Relaxed point defects in Zn3MgO4 (Pmn21)

Each is one defect in a periodic cell, named by the atoms that it adds and removes. Nearby atoms may have rearranged, and its site needn't be the most stable one. Unless it was free, the lattice is the bulk crystal's, which may come from another functional.

O in place of one Mg atom (Mg7O33Zn24, charge +2), loosely relaxed in r2SCAN+rVV10:
64
Lattice="6.4686 5.6014 -5.171 6.4686 -5.6014 -5.171 -6.4686 5.6014 -5.171" pbc="T T T"
O 6.472 4.662 -13.539
Zn 4.839 3.769 -12.901
Zn 8.106 3.77 -12.9
O 6.474 0.919 -10.952
O 1.797 3.65 -11.006
O 3.282 6.521 -10.989
O 3.235 0.911 -10.929
O 9.711 0.912 -10.928
O 4.891 3.718 -10.932
O 8.055 3.719 -10.931
O 1.604 9.276 -10.938
Zn 1.596 1.859 -10.355
Zn 4.846 1.863 -10.325
Zn 8.1 1.864 -10.323
Zn 3.274 4.664 -10.333
Mg 6.472 4.682 -10.323
Zn 1.782 7.476 -10.263
Mg 0.005 10.238 -10.333
O 0.005 4.947 -10.118
O 0.001 4.868 -8.628
O 6.47 -0.966 -8.4
O 3.253 -0.934 -8.387
O 9.688 -0.937 -8.386
O -1.614 1.875 -8.383
O 1.617 1.877 -8.383
O 3.269 4.703 -8.362
O 6.47 4.67 -8.365
O 4.867 1.83 -8.316
O 8.074 1.83 -8.314
O -1.665 7.483 -8.324
O 1.674 7.485 -8.325
Zn 0.002 0.941 -7.76
Mg 3.22 0.923 -7.78
Zn 6.47 0.881 -7.836
Mg 9.722 0.921 -7.782
Zn -1.695 3.717 -7.828
Zn 1.701 3.718 -7.827
Zn 4.872 3.721 -7.751
Zn 8.069 3.723 -7.752
Zn 4.864 -1.863 -7.735
Zn 8.076 -1.863 -7.735
Mg -3.274 6.55 -7.721
Mg 3.281 6.55 -7.72
Zn 0.005 6.737 -7.716
O -1.582 3.76 -5.874
O 1.591 3.76 -5.872
O 6.474 -4.711 -5.783
O 4.678 -1.953 -5.835
O 0.004 0.926 -5.79
O 3.196 0.923 -5.815
O 4.874 3.675 -5.767
O 6.475 0.693 -5.421
Zn 4.883 -3.742 -5.185
Zn 3.203 -0.936 -5.161
Zn -1.582 1.897 -5.193
Zn 1.588 1.897 -5.189
Zn -3.225 4.632 -5.189
Zn 3.235 4.633 -5.188
Mg 0.004 4.66 -5.194
Zn 4.698 1.876 -5.091
O 3.205 -0.899 -3.19
O -1.609 1.885 -3.222
O 1.614 1.884 -3.22
Zn 0.002 0.947 -2.594

O in place of one Mg atom (Mg7O33Zn24, charge -2), loosely relaxed in r2SCAN+rVV10:
64
Lattice="6.4686 5.6014 -5.171 6.4686 -5.6014 -5.171 -6.4686 5.6014 -5.171" pbc="T T T"
O 6.47 4.649 -13.525
Zn 8.106 3.743 -12.857
Zn 4.823 3.764 -12.856
O 1.749 3.616 -11.08
O 6.476 1.023 -10.993
O 3.246 6.517 -10.983
O 1.616 9.379 -10.959
O 3.245 0.912 -10.937
O 9.689 0.889 -10.948
O 4.866 3.791 -10.897
O 8.078 3.782 -10.899
Zn 1.586 1.891 -10.355
Zn 4.865 1.893 -10.385
Zn 8.09 1.886 -10.379
Zn 3.137 4.649 -10.344
Mg 6.474 4.674 -10.307
Zn 1.731 7.529 -10.313
Mg -0.001 10.227 -10.311
O -0.139 5.817 -10.012
O 6.466 -0.945 -8.612
O 3.234 -0.928 -8.354
O 9.692 -0.92 -8.356
O -1.641 1.817 -8.362
O 1.64 1.822 -8.37
O 4.84 1.855 -8.384
O 8.103 1.866 -8.379
O 3.246 4.679 -8.359
O 6.466 4.658 -8.356
O 1.682 7.507 -8.357
O -1.692 7.529 -8.319
Zn -0.005 6.482 -8.016
Zn 6.473 0.858 -7.895
Zn 4.924 -1.869 -7.8
Zn 8.01 -1.863 -7.793
Zn 0.004 0.937 -7.762
Mg 3.253 0.916 -7.77
Mg 9.683 0.917 -7.763
Zn -1.667 3.689 -7.78
Zn 1.661 3.691 -7.779
Zn 4.85 3.71 -7.75
Zn 8.091 3.727 -7.76
O -0.004 4.586 -7.659
Mg -3.244 6.538 -7.713
Mg 3.241 6.53 -7.724
O 4.69 -2.029 -5.926
O 6.514 1.284 -5.948
O 0.012 0.902 -5.789
O 3.237 0.915 -5.819
O 4.863 3.742 -5.776
O 6.467 -4.739 -5.743
O -1.698 3.657 -5.744
O 1.698 3.657 -5.745
Mg 0.002 4.667 -5.534
Zn 4.868 -3.736 -5.175
Zn 3.349 -0.949 -5.179
Zn -1.6 1.828 -5.157
Zn 1.624 1.83 -5.152
Zn 4.774 1.875 -5.113
Zn 3.239 4.643 -5.143
Zn -3.225 4.663 -5.14
O 3.226 -0.91 -3.193
O -1.615 1.805 -3.2
O 1.61 1.811 -3.192
Zn -0.004 0.928 -2.538

O in place of one Mg atom (Mg7O33Zn24, charge -4), relaxed in r2SCAN+rVV10:
64
Lattice="6.4686 5.6014 -5.171 6.4686 -5.6014 -5.171 -6.4686 5.6014 -5.171" pbc="T T T"
O 6.475 4.641 -13.539
Zn 4.825 3.724 -12.933
Zn 8.124 3.715 -12.94
Mg 3.223 6.514 -12.893
O 3.194 0.866 -10.996
O 9.749 0.872 -11
O 6.471 0.998 -10.985
O 1.748 3.578 -11.005
O 4.884 3.823 -10.956
O 8.079 3.825 -10.961
O 3.18 6.514 -10.939
O 1.72 9.364 -10.79
Zn 4.804 1.902 -10.54
Zn 8.136 1.903 -10.541
Zn 1.403 7.342 -10.383
Zn 1.59 1.828 -10.317
Zn 3.168 4.623 -10.311
Mg 6.482 4.66 -10.284
Mg 0.005 10.134 -10.336
O -0.005 6.108 -9.929
O 6.472 -0.936 -8.573
O 4.678 1.813 -8.601
O 8.262 1.81 -8.605
O 3.289 -0.926 -8.282
O 9.66 -0.921 -8.284
O -1.619 1.786 -8.324
O 1.623 1.786 -8.328
O 3.317 4.596 -8.327
O 6.473 4.641 -8.345
O 1.736 7.473 -8.255
O -1.743 7.484 -8.246
Zn 6.47 0.947 -8.107
Zn -0.007 6.428 -7.995
Mg 3.289 6.469 -7.766
Zn 4.949 -1.864 -7.711
Zn 8 -1.862 -7.721
Zn 0.003 0.893 -7.714
Mg 3.248 0.909 -7.724
Zn -1.692 3.675 -7.749
Zn 1.698 3.673 -7.748
Zn 4.961 3.517 -7.612
Zn 7.983 3.511 -7.608
O 0.004 4.503 -7.588
O 6.471 2.245 -6.725
O 4.748 -2.022 -5.823
O 3.291 0.917 -5.771
O 6.471 -4.79 -5.725
O 0.003 0.909 -5.738
O -1.678 3.643 -5.702
O 1.689 3.649 -5.702
O 4.758 3.762 -5.621
Mg 0.003 4.642 -5.509
Zn 5.064 1.75 -5.206
Zn 4.882 -3.776 -5.142
Zn 3.327 -0.971 -5.138
Zn -1.661 1.817 -5.131
Zn 1.665 1.82 -5.133
Zn -3.175 4.671 -5.071
Zn 3.187 4.679 -5.071
O 3.156 -1.005 -3.155
O -1.583 1.823 -3.17
O 1.583 1.823 -3.172
Mg 3.178 0.868 -2.591
Zn 0 0.878 -2.524

O in place of one Mg atom (Mg7O33Zn24, charge -1, atomic moments summing to 0.9 μB), loosely relaxed in r2SCAN+rVV10:
64
Lattice="6.4686 5.6014 -5.171 6.4686 -5.6014 -5.171 -6.4686 5.6014 -5.171" pbc="T T T"
O 6.476 4.649 -13.522
Zn 4.842 3.742 -12.862
Zn 8.1 3.721 -12.872
Mg 3.244 6.504 -12.934
O 1.757 3.629 -11.081
O 9.706 0.938 -10.959
O 3.249 6.505 -10.976
O 1.587 9.334 -10.952
O 3.236 0.899 -10.943
O 6.467 1.026 -10.918
O 4.89 3.757 -10.905
O 8.095 3.761 -10.911
Zn 1.581 1.901 -10.363
Zn 4.824 1.884 -10.34
Zn 8.104 1.886 -10.338
Zn 3.175 4.623 -10.349
Mg 6.489 4.673 -10.32
Zn 1.754 7.517 -10.316
Mg 0.009 10.267 -10.307
O -0.155 5.634 -10.132
O 6.48 -0.958 -8.601
O 3.23 -0.951 -8.356
O 9.721 -0.936 -8.375
O -1.634 1.835 -8.386
O 1.633 1.834 -8.376
O 3.253 4.682 -8.365
O 6.473 4.662 -8.365
O -1.667 7.489 -8.358
O 1.612 7.456 -8.37
O 4.839 1.846 -8.333
O 8.101 1.845 -8.332
Zn 6.472 0.855 -7.954
Zn 4.926 -1.857 -7.79
Zn 8.038 -1.875 -7.799
Zn -0.002 0.945 -7.76
Mg 3.228 0.9 -7.771
Zn -1.658 3.7 -7.79
Zn 1.661 3.7 -7.789
Zn 4.858 3.729 -7.76
Zn 8.085 3.728 -7.759
Zn -0.043 6.541 -7.812
O 0.002 4.64 -7.686
Mg -3.254 6.53 -7.726
Mg 3.227 6.531 -7.741
O 4.806 -1.909 -5.873
O 6.466 -4.714 -5.772
O 0.004 0.91 -5.787
O 3.227 0.918 -5.817
O 6.434 1.12 -5.848
O -1.696 3.667 -5.762
O 1.712 3.683 -5.762
O 4.887 3.774 -5.789
Mg 0.004 4.654 -5.518
Zn 4.891 -3.686 -5.201
Zn 3.325 -0.947 -5.174
Zn -1.599 1.844 -5.15
Zn 1.61 1.857 -5.168
Zn -3.239 4.647 -5.15
Zn 3.249 4.68 -5.164
Zn 4.683 1.972 -5.133
O 3.219 -0.92 -3.193
O -1.633 1.835 -3.189
O 1.615 1.818 -3.212
Zn -0.006 0.943 -2.57

O in place of one Mg atom (Mg7O33Zn24, charge -3, atomic moments summing to 0.9 μB), relaxed in r2SCAN+rVV10:
64
Lattice="6.4686 5.6014 -5.171 6.4686 -5.6014 -5.171 -6.4686 5.6014 -5.171" pbc="T T T"
O 6.472 4.647 -13.536
Zn 4.821 3.749 -12.912
Zn 8.125 3.751 -12.911
Mg 3.213 6.518 -12.907
O 3.218 0.875 -10.982
O 9.729 0.872 -10.982
O 6.474 1.005 -10.976
O 1.741 3.59 -11.024
O 4.879 3.807 -10.944
O 8.067 3.809 -10.943
O 3.194 6.509 -10.95
O 1.684 9.355 -10.852
Zn 4.812 1.903 -10.488
Zn 8.137 1.903 -10.489
Zn 1.596 1.842 -10.33
Zn 3.164 4.624 -10.328
Mg 6.472 4.654 -10.267
Zn 1.487 7.338 -10.324
Mg 0.005 10.165 -10.327
O 0.006 6.033 -9.883
O 6.471 -0.965 -8.606
O 4.746 1.845 -8.534
O 8.198 1.845 -8.536
O 3.282 -0.918 -8.316
O 9.661 -0.92 -8.315
O -1.625 1.795 -8.338
O 1.63 1.796 -8.339
O 3.291 4.627 -8.344
O 6.471 4.599 -8.312
O -1.72 7.504 -8.287
O 1.726 7.505 -8.286
Zn 6.473 0.893 -8.077
Zn 0.004 6.507 -7.905
Zn -1.673 3.683 -7.782
Zn 1.676 3.683 -7.781
Mg 3.276 6.491 -7.752
Zn 4.938 -1.873 -7.743
Zn 8.004 -1.873 -7.742
Zn 0.004 0.905 -7.717
Mg 3.261 0.918 -7.736
O 0.002 4.572 -7.663
Zn 4.893 3.58 -7.638
Zn 8.05 3.58 -7.638
O 6.474 1.904 -6.476
O 4.733 -2.014 -5.853
O 3.28 0.91 -5.778
O 6.473 -4.772 -5.731
O 0.003 0.897 -5.74
O -1.678 3.642 -5.744
O 1.686 3.644 -5.744
O 4.795 3.753 -5.681
Mg 0.003 4.639 -5.52
Zn 4.88 -3.763 -5.157
Zn 3.313 -0.975 -5.157
Zn 4.991 1.734 -5.155
Zn -1.651 1.818 -5.14
Zn 1.654 1.82 -5.139
Zn 3.205 4.648 -5.105
Zn -3.193 4.652 -5.106
O 3.182 -0.973 -3.173
O -1.586 1.809 -3.179
O 1.589 1.809 -3.178
Mg 3.197 0.891 -2.582
Zn 0.002 0.874 -2.528

O in place of one Zn atom (Mg8O33Zn23, charge -2), loosely relaxed in r2SCAN+rVV10:
64
Lattice="6.4686 5.6014 -5.171 6.4686 -5.6014 -5.171 -6.4686 5.6014 -5.171" pbc="T T T"
O 6.474 4.691 -13.539
Zn 8.069 3.744 -12.912
Zn 4.792 3.771 -12.903
O 1.332 3.438 -11.16
O 3.279 6.8 -11.098
O 3.256 0.863 -10.962
O 5.017 3.654 -11.028
O 6.489 0.934 -10.923
O 9.71 1.086 -10.934
O 8.096 3.794 -10.944
O 1.593 9.358 -10.907
Zn 4.826 1.912 -10.353
Zn 1.663 7.403 -10.358
Zn 1.621 1.696 -10.326
Zn 8.064 1.93 -10.333
Mg 0.067 4.709 -10.269
Mg 6.445 4.675 -10.35
Mg -0.016 10.24 -10.307
O 2.029 4.295 -10.084
O 9.727 -0.896 -8.534
O 6.506 -0.92 -8.418
O 1.63 1.815 -8.375
O 4.842 1.834 -8.365
O -1.592 1.873 -8.391
O 8.089 1.872 -8.368
O 6.506 4.665 -8.388
O -1.651 7.464 -8.361
O 1.609 7.482 -8.362
O 3.252 -0.932 -8.327
O -0.092 4.704 -8.306
Zn 1.672 3.782 -8.003
Zn 8.176 -1.849 -7.907
Zn 6.48 0.939 -7.759
Mg 9.723 0.922 -7.802
Zn 4.89 3.711 -7.788
O 3.309 4.742 -7.766
Zn 4.91 -1.83 -7.728
Zn -0.005 0.95 -7.72
Mg 3.241 0.931 -7.742
Zn -1.642 3.703 -7.698
Zn 8.091 3.711 -7.699
Mg -3.224 6.515 -7.746
Zn -0.021 6.578 -7.718
Mg 3.249 6.62 -7.743
O 6.431 -4.739 -5.794
O 4.902 -1.794 -5.755
O 0.027 0.933 -5.755
O 3.248 0.92 -5.792
O 6.466 0.926 -5.789
O 1.578 3.705 -5.823
O 4.928 3.679 -5.761
O -1.574 3.767 -5.738
Zn 3.248 4.695 -5.482
Zn 4.893 -3.675 -5.182
Zn -1.611 1.859 -5.164
Zn 1.644 1.893 -5.193
Zn 4.861 1.858 -5.152
Mg 0.04 4.678 -5.215
Zn 3.253 -0.943 -5.144
Zn -3.219 4.59 -5.134
O 3.222 -0.941 -3.169
O 1.648 1.835 -3.204
O -1.591 1.909 -3.172
Zn 0.007 0.934 -2.595

O in place of one Zn atom (Mg8O33Zn23, charge -4), loosely relaxed in r2SCAN+rVV10:
64
Lattice="6.4686 5.6014 -5.171 6.4686 -5.6014 -5.171 -6.4686 5.6014 -5.171" pbc="T T T"
O 6.467 4.593 -13.515
Zn 4.813 3.709 -12.889
Zn 8.084 3.705 -12.873
Mg 3.044 6.276 -12.756
O 3.395 0.759 -10.997
O 6.486 1.009 -10.976
O 9.691 1.023 -10.993
O 4.833 3.72 -10.919
O 8.085 3.737 -10.904
O 1.617 9.27 -10.892
O 3.316 6.544 -10.785
Zn 3.065 4.54 -10.358
Mg 0.25 4.573 -10.381
Zn 4.786 1.831 -10.296
Zn 8.089 1.853 -10.273
Mg 6.445 4.61 -10.291
Zn 1.613 7.376 -10.325
Mg 0.02 10.23 -10.306
O 1.666 3.338 -9.939
O 6.303 -0.972 -8.684
O 9.856 -0.973 -8.619
O 6.523 4.63 -8.357
O 3.239 -1.003 -8.315
O -1.782 1.74 -8.307
O 4.921 1.765 -8.306
O 8.083 1.837 -8.321
O -0.114 4.693 -8.287
O 1.632 7.449 -8.329
O -1.698 7.454 -8.288
O 3.368 4.7 -8.215
Zn 8.073 -1.867 -8.112
Zn 1.639 3.595 -8.015
Zn -1.67 3.638 -7.803
Zn 4.917 3.653 -7.758
Mg 3.271 6.546 -7.768
Zn -0.037 6.555 -7.784
Zn 4.913 -1.883 -7.72
Zn -0.117 0.886 -7.733
Mg 3.282 0.862 -7.736
Zn 8.093 3.671 -7.694
Zn 6.563 0.71 -7.606
O 1.588 1.675 -7.648
O 8.037 -0.56 -6.745
O 6.322 -4.83 -5.814
O -1.635 3.657 -5.84
O 4.921 3.676 -5.791
O 1.617 3.801 -5.844
O 4.963 -1.879 -5.745
O -0.085 0.821 -5.695
O 3.32 0.831 -5.746
O 6.375 0.955 -5.58
Zn 1.608 1.843 -5.492
Mg -0.046 4.697 -5.432
Zn 3.287 4.694 -5.397
Zn 4.915 -3.775 -5.122
Zn 3.303 -1.008 -5.145
Zn -1.566 1.88 -5.081
Zn 4.79 1.883 -5.076
Zn -3.217 4.611 -5.135
O 1.629 1.848 -3.338
O 3.191 -0.956 -3.184
O -1.58 1.864 -3.124
Zn 0.076 0.942 -2.521
Mg 3.162 0.912 -2.537

O in place of one Zn atom (Mg8O33Zn23, charge -1, atomic moments summing to 0.9 μB), loosely relaxed in r2SCAN+rVV10:
64
Lattice="6.4686 5.6014 -5.171 6.4686 -5.6014 -5.171 -6.4686 5.6014 -5.171" pbc="T T T"
O 6.49 4.697 -13.567
Zn 4.834 3.749 -12.92
Zn 8.067 3.742 -12.905
O 1.469 3.569 -11.108
O 3.267 0.879 -10.957
O 9.717 1.054 -10.95
O 5.014 3.655 -11.039
O 3.211 6.677 -11.033
O 6.487 0.897 -10.933
O 8.103 3.774 -10.936
O 1.605 9.371 -10.943
Zn 4.856 1.916 -10.356
Mg 6.449 4.663 -10.352
Zn 1.656 1.725 -10.316
Zn 8.063 1.901 -10.342
O 2.179 4.522 -10.263
Mg 0.047 4.737 -10.287
Zn 1.616 7.47 -10.347
Mg -0.002 10.272 -10.339
O 9.742 -0.912 -8.515
O 6.49 -0.937 -8.373
O 4.845 1.834 -8.372
O -1.616 1.859 -8.355
O 1.631 1.867 -8.372
O 8.096 1.859 -8.368
O 6.493 4.673 -8.387
O -1.637 7.445 -8.377
O 1.604 7.481 -8.361
O 3.244 -0.926 -8.333
O -0.039 4.664 -8.335
Zn 8.169 -1.858 -7.979
Zn 6.475 0.945 -7.76
Mg 9.708 0.897 -7.782
Zn 1.611 3.75 -7.773
Zn 4.874 3.714 -7.809
O 3.249 4.694 -7.847
Mg 3.23 6.584 -7.76
Zn 4.873 -1.858 -7.725
Zn -0.001 0.942 -7.736
Mg 3.24 0.939 -7.748
Zn -1.639 3.708 -7.715
Zn 8.091 3.719 -7.744
Mg -3.215 6.514 -7.743
Zn -0.014 6.56 -7.727
O 6.467 -4.672 -5.78
O 4.918 -1.812 -5.751
O 0.011 0.925 -5.767
O 3.234 0.926 -5.796
O 6.457 0.944 -5.792
O 4.928 3.707 -5.783
O -1.597 3.716 -5.747
O 1.575 3.708 -5.731
Zn 3.269 4.697 -5.425
Zn 4.873 -3.685 -5.15
Zn 3.259 -0.943 -5.157
Zn -1.642 1.814 -5.173
Zn 1.623 1.855 -5.167
Zn 4.846 1.876 -5.169
Mg -0.006 4.661 -5.168
Zn -3.218 4.607 -5.137
O 3.237 -0.936 -3.181
O 1.642 1.834 -3.173
O -1.614 1.886 -3.187
Zn -0.012 0.935 -2.59

O in place of one Zn atom (Mg8O33Zn23, charge -3, atomic moments summing to 0.9 μB), loosely relaxed in r2SCAN+rVV10:
64
Lattice="6.4686 5.6014 -5.171 6.4686 -5.6014 -5.171 -6.4686 5.6014 -5.171" pbc="T T T"
O 6.469 4.592 -13.522
Zn 4.818 3.699 -12.904
Zn 8.089 3.695 -12.881
Mg 3.097 6.299 -12.744
O 3.38 0.773 -11.001
O 6.488 0.993 -10.955
O 9.684 1.006 -10.998
O 4.835 3.721 -10.928
O 8.087 3.721 -10.907
O 1.609 9.268 -10.914
O 3.319 6.569 -10.792
Zn 4.787 1.833 -10.316
Zn 8.095 1.847 -10.262
Mg 0.17 4.579 -10.338
Zn 3.128 4.563 -10.32
Mg 6.455 4.619 -10.313
Zn 1.608 7.386 -10.329
Mg 0.018 10.232 -10.317
O 1.653 3.299 -9.95
O 6.372 -0.952 -8.58
O 9.815 -0.972 -8.573
O 6.516 4.625 -8.372
O 3.241 -1.001 -8.331
O -1.77 1.752 -8.31
O 4.888 1.799 -8.327
O 8.081 1.785 -8.29
O -0.096 4.692 -8.312
O 3.333 4.707 -8.266
O -1.689 7.442 -8.32
O 1.619 7.439 -8.34
Zn 8.09 -1.913 -8.056
Zn 1.626 3.669 -7.939
Zn -0.097 0.886 -7.77
Mg 3.252 0.877 -7.787
O 1.58 1.757 -7.799
Zn -1.663 3.643 -7.778
Zn 4.903 3.681 -7.756
Zn -0.039 6.555 -7.754
Mg 3.271 6.561 -7.774
Zn 4.902 -1.887 -7.721
Zn 8.091 3.66 -7.716
Zn 6.497 0.776 -7.631
O 8.118 -0.784 -6.53
O 6.321 -4.819 -5.81
O 3.289 0.841 -5.798
O -1.606 3.682 -5.814
O 4.902 3.682 -5.79
O 1.615 3.802 -5.838
O 4.94 -1.882 -5.744
O -0.049 0.833 -5.743
O 6.383 0.938 -5.652
Zn 1.615 1.854 -5.462
Mg -0.029 4.702 -5.342
Zn 3.283 4.699 -5.348
Zn 3.287 -0.991 -5.153
Zn -3.231 4.613 -5.157
Zn 4.899 -3.778 -5.128
Zn -1.543 1.878 -5.102
Zn 4.785 1.865 -5.113
O 1.631 1.824 -3.348
O 3.199 -0.969 -3.189
O -1.57 1.865 -3.142
Zn 0.073 0.932 -2.518
Mg 3.172 0.899 -2.546

O in place of one Zn atom (Mg8O33Zn23, charge +1, atomic moments summing to 0.9 μB), loosely relaxed in r2SCAN+rVV10:
64
Lattice="6.4686 5.6014 -5.171 6.4686 -5.6014 -5.171 -6.4686 5.6014 -5.171" pbc="T T T"
O 6.459 4.675 -13.589
Zn 4.849 3.73 -12.92
Zn 8.056 3.773 -12.89
Mg 3.232 6.454 -12.842
O 3.234 0.887 -10.98
O 9.703 0.919 -10.966
O 1.404 3.62 -11.025
O 5.062 3.621 -11.026
O 6.482 0.905 -10.925
O 8.096 3.713 -10.921
O 1.613 9.293 -10.949
O 3.235 6.395 -10.633
Zn 1.634 1.848 -10.369
Zn 4.834 1.849 -10.369
Zn 8.088 1.854 -10.294
Mg 6.506 4.68 -10.335
Zn 1.465 7.499 -10.252
O 3.231 4.99 -10.108
O 3.233 4.888 -8.627
O 9.701 -0.951 -8.367
O 3.232 -0.945 -8.356
O 6.474 -0.926 -8.418
O 1.644 1.874 -8.386
O 4.821 1.873 -8.385
O -0.024 4.697 -8.376
O 6.489 4.697 -8.376
O -1.64 7.469 -8.408
O -1.668 1.825 -8.294
O 8.133 1.825 -8.294
O 1.585 7.497 -8.322
Zn 0.012 0.938 -7.788
Mg 3.232 0.919 -7.777
Zn 6.453 0.938 -7.788
Zn -1.636 3.719 -7.761
Zn 1.548 3.717 -7.83
Zn 4.917 3.717 -7.831
Zn 8.102 3.72 -7.761
Zn 8.084 -1.871 -7.749
Zn 4.878 -1.828 -7.719
Zn -0.041 6.573 -7.718
Mg 3.233 6.703 -7.724
O 1.635 3.753 -5.875
O 4.833 3.753 -5.875
O 6.455 -4.697 -5.754
O 4.841 -1.888 -5.75
O 0.03 0.921 -5.804
O 3.234 0.912 -5.822
O 6.439 0.921 -5.804
O -1.612 3.692 -5.778
Zn 3.234 -0.946 -5.161
Mg 6.429 -0.921 -5.164
Zn 1.653 1.888 -5.205
Zn 4.815 1.888 -5.205
Zn -3.234 4.632 -5.158
Mg 0.011 4.648 -5.204
Mg 6.457 4.647 -5.204
Zn 3.234 4.658 -5.167
Zn 4.848 -3.748 -5.122
Zn -1.465 1.897 -5.08
O 3.233 -0.927 -3.185
O -1.588 1.896 -3.151
O 1.637 1.868 -3.237
Mg 3.233 0.934 -2.604
Zn 0.039 0.971 -2.547

Mg in place of one O atom (Mg9O31Zn24, charge +2), relaxed in r2SCAN+rVV10:
64
Lattice="6.4686 5.6014 -5.171 6.4686 -5.6014 -5.171 -6.4686 5.6014 -5.171" pbc="T T T"
O 6.469 4.844 -13.232
Zn 4.788 3.777 -12.924
Zn 8.15 3.774 -12.925
O 3.054 0.873 -11.089
O 9.885 0.874 -11.089
O 1.631 3.788 -10.983
Mg 6.467 5.015 -10.963
O 3.304 6.604 -10.975
O 6.47 1.13 -10.852
O 4.974 3.714 -10.879
O 7.961 3.715 -10.881
O 1.552 9.369 -10.851
Zn 4.575 1.773 -10.534
Zn 8.363 1.772 -10.531
Zn 1.538 1.928 -10.364
Zn 3.274 4.698 -10.379
Mg 0.001 4.696 -10.341
Zn 1.646 7.48 -10.312
Mg 0.002 10.355 -10.137
Mg 6.472 2.925 -9.504
O 4.934 1.988 -8.476
O 8.004 1.984 -8.474
O 6.467 4.631 -8.507
O 6.468 -0.884 -8.402
O -1.644 1.952 -8.398
O 1.644 1.953 -8.397
O 3.263 4.712 -8.41
O -0.001 4.764 -8.371
O 3.254 -0.84 -8.343
O 9.682 -0.84 -8.343
O -1.654 7.517 -8.318
O 1.652 7.515 -8.318
Mg 3.318 6.577 -7.888
Zn 4.871 -1.862 -7.799
Zn 8.066 -1.862 -7.799
Mg 3.276 1.041 -7.78
Mg 9.662 1.041 -7.778
Zn -1.635 3.838 -7.781
Zn 1.633 3.838 -7.78
Zn 6.468 0.899 -7.676
Zn -0.001 6.625 -7.733
Zn 0 1.296 -7.574
Zn 4.812 3.872 -7.614
Zn 8.124 3.87 -7.615
O 6.47 -4.695 -5.827
O 4.839 -1.812 -5.813
O 3.165 1.002 -5.805
O -1.598 3.829 -5.801
O 1.599 3.829 -5.8
O 6.47 0.967 -5.744
O 4.918 3.767 -5.678
Zn -1.422 1.914 -5.31
Zn 1.422 1.913 -5.31
Zn 4.932 -3.672 -5.194
Zn 3.194 -0.905 -5.21
Mg -0.001 4.782 -5.187
Zn 4.824 1.877 -5.141
Zn -3.244 4.643 -5.144
Zn 3.245 4.643 -5.144
O -1.559 1.903 -3.33
O 1.56 1.903 -3.33
O 3.204 -0.89 -3.24
Mg 3.151 0.974 -2.718
Zn 0 0.915 -2.64

Mg in place of one O atom (Mg9O31Zn24, charge +4), loosely relaxed in r2SCAN+rVV10:
64
Lattice="6.4686 5.6014 -5.171 6.4686 -5.6014 -5.171 -6.4686 5.6014 -5.171" pbc="T T T"
O 6.467 4.843 -13.185
Zn 4.743 3.737 -12.921
Zn 8.191 3.737 -12.92
O 3.077 0.882 -11.072
O 9.86 0.883 -11.071
Mg 6.468 4.924 -11.052
O 1.624 3.807 -10.959
O 3.265 6.558 -10.994
O 6.47 1.128 -10.859
O 4.958 3.715 -10.896
O 7.98 3.719 -10.894
O 1.575 9.339 -10.871
Zn 4.604 1.765 -10.518
Zn 8.336 1.771 -10.512
Zn 1.594 1.959 -10.423
Mg 0.002 4.698 -10.309
Zn 3.273 4.666 -10.347
Zn 1.587 7.454 -10.315
Mg 0.001 10.259 -10.193
Mg 6.466 2.933 -9.498
O 6.47 4.672 -8.562
O 4.95 1.994 -8.483
O 7.986 1.998 -8.48
O 6.468 -0.897 -8.418
O -1.699 1.95 -8.4
O 1.696 1.949 -8.398
O 3.256 4.704 -8.397
O 3.259 -0.852 -8.349
O 9.675 -0.852 -8.35
O -0.001 4.757 -8.347
O -1.649 7.504 -8.34
O 1.647 7.504 -8.339
Zn -0.001 1.183 -8.247
Mg 3.318 1.029 -7.795
Mg 9.618 1.029 -7.793
Zn -1.627 3.831 -7.791
Zn 1.626 3.831 -7.792
Mg 3.276 6.544 -7.841
Zn 4.886 -1.819 -7.749
Zn 8.05 -1.818 -7.748
Zn 6.468 0.887 -7.698
Zn -0.001 6.62 -7.718
Zn 4.809 3.863 -7.638
Zn 8.13 3.866 -7.635
O 4.848 -1.794 -5.789
O 6.47 0.935 -5.773
O 3.205 0.957 -5.825
O -1.608 3.859 -5.811
O 1.61 3.862 -5.811
O 6.47 -4.708 -5.719
O 4.896 3.737 -5.703
Zn 4.877 -3.642 -5.254
Zn 3.199 -0.934 -5.177
Mg 0 4.789 -5.192
Zn 4.884 1.852 -5.145
Zn -1.949 2.165 -5.076
Zn 1.949 2.166 -5.078
Zn -3.28 4.694 -5.137
Zn 3.283 4.695 -5.138
O 3.213 -0.897 -3.227
O -1.577 1.896 -3.231
O 1.576 1.898 -3.232
Mg 3.191 0.943 -2.67
Zn 0.001 0.896 -2.585
